Relaxed point defects in Cu2MgSiS4 (Pmn21)

Each is one defect in a periodic cell, named by the atoms that it adds and removes. Nearby atoms may have rearranged, and its site needn't be the most stable one. Unless it was free, the lattice is the bulk crystal's, which may come from another functional.

Cu in place of one Mg atom (Cu17Mg7S32Si8, charge +1, atomic moments summing to 1.8 μB), relaxed in r2SCAN:
64
Lattice="7.5436 6.4058 -6.1693 7.5436 -6.4058 -6.1693 -7.5436 6.4058 -6.1693" pbc="T T T"
S 7.545 4.439 -16.411
S 5.618 7.519 -16.19
Cu 5.652 5.335 -15.458
Si 3.84 8.46 -15.466
S 3.765 1.937 -13.323
S 11.326 1.937 -13.323
S 3.789 8.359 -13.319
S 1.718 5.348 -13.141
S 5.824 5.361 -13.146
S 7.545 2.294 -12.999
Mg 3.773 4.196 -12.398
Si 7.545 4.347 -12.383
Cu 1.873 7.533 -12.365
Cu 5.72 7.562 -12.359
Cu 1.864 1.138 -12.297
Cu 5.669 1.122 -12.331
Cu 9.423 1.124 -12.331
Cu 13.228 1.136 -12.298
S 7.545 -1.953 -10.261
S 0.003 4.348 -10.219
S 7.545 4.447 -10.235
S 5.446 1.035 -10.053
S 9.645 1.036 -10.053
S -2.042 7.446 -10.069
S 2.045 7.446 -10.07
S 5.49 7.453 -10.071
S 1.93 1.114 -10.021
S 3.755 -2.297 -9.928
S 11.334 -2.296 -9.927
S 3.765 4.107 -9.928
Cu 1.895 -1.07 -9.288
Cu 5.64 -1.142 -9.268
Cu 9.449 -1.14 -9.267
Si 3.708 2.054 -9.296
Mg 7.545 2.169 -9.347
Cu 0.003 2.25 -9.274
Cu -1.864 5.26 -9.292
Cu 1.867 5.262 -9.289
Cu 5.637 5.275 -9.261
Si 3.768 8.464 -9.294
Mg 0.001 8.598 -9.298
S 3.759 1.953 -7.149
S 5.828 -1.058 -6.973
S 1.722 -1.045 -6.976
S 0.001 2.306 -6.952
S -5.82 5.363 -6.969
S -1.721 5.36 -6.987
S 1.724 5.361 -6.985
S 5.822 5.362 -6.969
S 7.546 -4.119 -6.875
S 7.545 2.296 -6.874
Mg 3.773 -2.21 -6.229
Si 7.545 -2.091 -6.197
Cu 5.674 1.126 -6.194
Cu 1.828 1.156 -6.189
Mg -3.765 4.21 -6.228
Mg 3.768 4.21 -6.226
Si 0.002 4.325 -6.243
Si 7.545 4.34 -6.216
S 2.055 1.047 -3.901
S 3.781 -2.298 -3.759
Mg 0.001 2.209 -3.156
Cu 1.908 -1.131 -3.09
Si 3.778 2.058 -3.125

Cu in place of one Mg atom (Cu17Mg7S32Si8, charge -3), relaxed in r2SCAN:
64
Lattice="7.5436 6.4058 -6.1693 7.5436 -6.4058 -6.1693 -7.5436 6.4058 -6.1693" pbc="T T T"
S 7.544 4.493 -16.443
S 5.602 7.511 -16.173
Si 3.842 8.468 -15.462
Cu 5.617 5.296 -15.45
S 3.766 1.993 -13.291
S 11.323 1.992 -13.294
S 3.784 8.352 -13.313
S 1.716 5.336 -13.157
S 5.822 5.348 -13.156
S 7.544 2.292 -13.001
Mg 3.767 4.2 -12.368
Si 7.544 4.338 -12.382
Cu 1.819 7.525 -12.383
Cu 5.765 7.552 -12.368
Cu 5.64 1.135 -12.318
Cu 9.447 1.136 -12.32
Cu 1.895 1.159 -12.283
Cu 13.193 1.157 -12.283
S 7.545 -1.897 -10.29
S 0.003 4.3 -10.232
S 7.544 4.392 -10.247
S -1.837 7.429 -10.117
S 1.846 7.432 -10.116
S 5.687 7.438 -10.108
S 3.751 -2.317 -9.964
S 11.334 -2.319 -9.962
S 5.446 1.033 -10.04
S 9.641 1.033 -10.041
S 1.941 1.106 -10.003
S 3.769 4.125 -9.905
Mg 7.543 2.146 -9.383
Si 3.764 8.345 -9.364
Cu 5.61 -1.186 -9.269
Cu 9.479 -1.183 -9.267
Cu 1.926 -1.106 -9.279
Si 3.702 2.063 -9.291
Cu -0.001 2.214 -9.295
Cu -1.843 5.288 -9.299
Cu 1.848 5.29 -9.297
Cu 5.664 5.302 -9.268
Mg 0.002 8.676 -9.297
S 3.762 1.945 -7.142
S 1.723 -1.059 -6.985
S 5.828 -1.071 -6.989
S 0 2.35 -7.005
S -5.811 5.384 -6.977
S -1.727 5.379 -6.999
S 1.728 5.378 -6.997
S 5.812 5.383 -6.978
S 7.544 -4.114 -6.869
S 7.545 2.349 -6.944
Si 0 4.331 -6.274
Mg 3.778 -2.206 -6.199
Si 7.544 -2.096 -6.175
Cu 1.779 1.148 -6.201
Cu 5.729 1.116 -6.214
Mg -3.76 4.209 -6.223
Mg 3.761 4.207 -6.22
Si 7.545 4.365 -6.247
S 1.847 1.031 -3.941
S 3.777 -2.281 -3.736
Si 3.779 1.932 -3.196
Cu 1.882 -1.103 -3.098
Mg -0.002 2.286 -3.142

Cu in place of one Mg atom (Cu17Mg7S32Si8, atomic moments summing to 0.9 μB), relaxed in r2SCAN:
64
Lattice="7.5436 6.4058 -6.1693 7.5436 -6.4058 -6.1693 -7.5436 6.4058 -6.1693" pbc="T T T"
S 7.547 4.444 -16.419
S 5.62 7.519 -16.194
Cu 5.648 5.336 -15.462
Si 3.847 8.464 -15.474
S 3.767 1.947 -13.33
S 11.33 1.947 -13.331
S 3.789 8.359 -13.328
S 5.825 5.365 -13.151
S 1.723 5.352 -13.145
S 7.548 2.304 -13.015
Mg 3.775 4.201 -12.4
Si 7.547 4.352 -12.388
Cu 1.877 7.532 -12.363
Cu 5.721 7.565 -12.362
Cu 5.673 1.131 -12.34
Cu 9.426 1.132 -12.34
Cu 13.229 1.147 -12.303
Cu 1.866 1.151 -12.302
S 7.547 -1.943 -10.27
S 0.003 4.365 -10.226
S 7.547 4.449 -10.242
S 5.45 1.045 -10.062
S 9.644 1.044 -10.062
S -2.04 7.451 -10.07
S 2.045 7.452 -10.071
S 5.499 7.459 -10.076
S 1.93 1.114 -10.025
S 3.761 -2.296 -9.936
S 11.332 -2.297 -9.937
S 3.77 4.107 -9.94
Cu 1.901 -1.069 -9.292
Cu 5.643 -1.13 -9.271
Cu 9.45 -1.13 -9.269
Si 3.703 2.06 -9.303
Mg 7.547 2.177 -9.347
Cu 0.006 2.264 -9.28
Cu -1.869 5.262 -9.285
Cu 1.875 5.263 -9.285
Cu 5.641 5.284 -9.261
Si 3.772 8.466 -9.304
Mg 0.003 8.605 -9.312
S 3.762 1.953 -7.158
S 5.828 -1.054 -6.977
S 1.726 -1.042 -6.981
S 0.004 2.319 -6.961
S -5.814 5.369 -6.971
S -1.721 5.368 -6.989
S 1.728 5.369 -6.989
S 5.821 5.368 -6.972
S 7.547 -4.105 -6.889
S 7.548 2.305 -6.877
Si 0.004 4.324 -6.253
Mg 3.776 -2.205 -6.231
Si 7.547 -2.083 -6.192
Cu 5.675 1.126 -6.192
Cu 1.829 1.159 -6.191
Mg -3.761 4.205 -6.24
Mg 3.767 4.206 -6.24
Si 7.548 4.345 -6.224
S 2.054 1.052 -3.906
S 3.781 -2.3 -3.771
Mg 0.004 2.219 -3.167
Cu 1.909 -1.124 -3.09
Si 3.779 2.061 -3.133
